Relaxed point defects in Zr2As2O9 (C2/m)

Each is one defect in a periodic cell, named by the atoms that it adds and removes. Nearby atoms may have rearranged, and its site needn't be the most stable one. Unless it was free, the lattice is the bulk crystal's, which may come from another functional.

One O vacancy (As16O71Zr16), relaxed in r2SCAN:
103
Lattice="6.7687 6.7716 6.243 -13.5374 0 -12.486 9.2414 13.5431 24.7437" pbc="T T T"
O -8.449 2.178 -7.255
O -8.504 4.622 -7.27
O -11.214 3.381 -6.307
Zr -9.416 3.37 -5.568
O -7.464 3.456 -4.694
As -5.85 3.404 -4.356
O -5.623 6.772 -3.582
O -5.456 3.374 -2.747
As -5.334 6.772 -1.946
O -3.718 6.772 -1.624
O -6.181 5.548 -1.112
O -6.181 7.995 -1.112
O -1.736 2.149 -1.027
O -1.681 4.593 -1.012
Zr -1.752 6.772 -0.802
O -4.445 3.39 -0.064
O -8.896 6.772 -0.12
Zr -7.096 6.772 0.608
Zr -2.647 3.401 0.675
O -2.71 5.545 0.964
O -2.71 7.998 0.964
O -0.696 3.315 1.549
O -5.153 6.772 1.453
As -3.535 6.772 1.829
As 0.919 3.367 1.887
O -3.417 10.16 2.636
O 0.998 6.772 2.672
O -3.185 6.772 3.447
O 1.313 3.397 3.496
As -3.032 10.155 4.25
As 1.379 6.772 4.281
O 3.006 6.772 4.603
O -1.411 10.16 4.574
O -3.851 8.929 5.113
O -3.86 11.375 5.113
O 0.58 5.547 5.156
O 0.58 7.997 5.156
Zr 4.882 6.772 5.486
Zr 0.521 10.157 5.458
O -2.138 6.772 6.129
O 6.743 6.772 6.223
Zr -4.793 10.107 6.807
Zr -0.355 6.772 6.86
O -0.406 11.385 7.149
O 4.015 5.552 7.197
O 4.015 7.991 7.197
O -0.409 8.94 7.157
O -2.855 10.163 7.693
O 1.582 6.772 7.751
As -1.237 10.165 8.015
As 3.2 6.772 8.081
O -1.144 13.543 8.816
O 3.352 10.155 8.879
O -0.841 10.179 9.626
O 3.609 6.772 9.686
As -0.713 13.543 10.415
As 3.737 10.159 10.493
O 0.903 13.543 10.715
O 5.358 10.155 10.817
O -1.523 12.333 11.326
O -1.523 14.753 11.326
O 2.908 8.94 11.356
O 2.918 11.386 11.356
Zr 7.29 10.157 11.701
Zr 2.795 13.543 11.71
Zr -2.588 13.543 12.903
Zr 1.976 10.207 13.05
O 1.847 12.331 13.333
O 1.847 14.756 13.333
O 6.363 8.929 13.392
O 6.36 11.375 13.4
O 3.914 10.151 13.936
As 0.805 13.543 14.147
As 5.532 10.15 14.258
O 1.191 16.944 15.009
O 5.644 13.543 15.061
O 1.394 13.543 15.764
O 5.928 10.136 15.869
As 1.59 16.954 16.615
As 6.048 13.543 16.667
O 7.664 13.543 16.999
O 3.207 17.003 16.955
O 5.216 12.32 17.526
O 5.216 14.767 17.526
Zr 5.152 16.918 17.828
Zr 9.599 13.543 17.905
O 2.505 13.543 18.477
O 6.937 10.167 18.562
O 6.937 16.919 18.562
Zr 4.284 13.543 19.219
O 4.195 15.719 19.512
O 4.255 18.174 19.549
O 8.666 12.316 19.584
O 8.666 14.77 19.584
O 6.215 13.543 20.108
As 7.837 13.543 20.435
O 7.959 16.914 21.252
O 8.195 13.543 22.059
As 8.359 16.904 22.858
O 9.976 16.855 23.198
Zr 11.921 16.94 24.071
O 11.024 15.684 25.792
O 10.964 18.139 25.755
